Relaxed structures: MgS/MgSe on MgS0.75Te0.25(001)

Each layer is strained to the substrate's lattice, and an alloy is one quasirandom cell.

A superlattice of the two layers (Mg12S6Se6), relaxed in r2SCAN:
24
Lattice="4.1352 0 0 0 4.1352 0 0 0 34.1249" pbc="T T T"
Mg 0 0 0.694
S 2.068 0 2.035
Mg 2.068 2.068 3.368
S 0 2.068 4.699
Mg 0 0 6.03
S 2.068 0 7.363
Mg 2.068 2.068 8.696
S 0 2.068 10.03
Mg 0 0 11.365
S 2.068 0 12.7
Mg 2.068 2.068 14.036
S 0 2.068 15.376
Mg 0 0 16.723
Se 2.068 0 18.228
Mg 2.068 2.068 19.737
Se 0 2.068 21.249
Mg 0 0 22.76
Se 2.068 0 24.27
Mg 2.068 2.068 25.78
Se 0 2.068 27.289
Mg 0 0 28.797
Se 2.068 0 30.305
Mg 2.068 2.068 31.812
Se 0 2.068 33.317
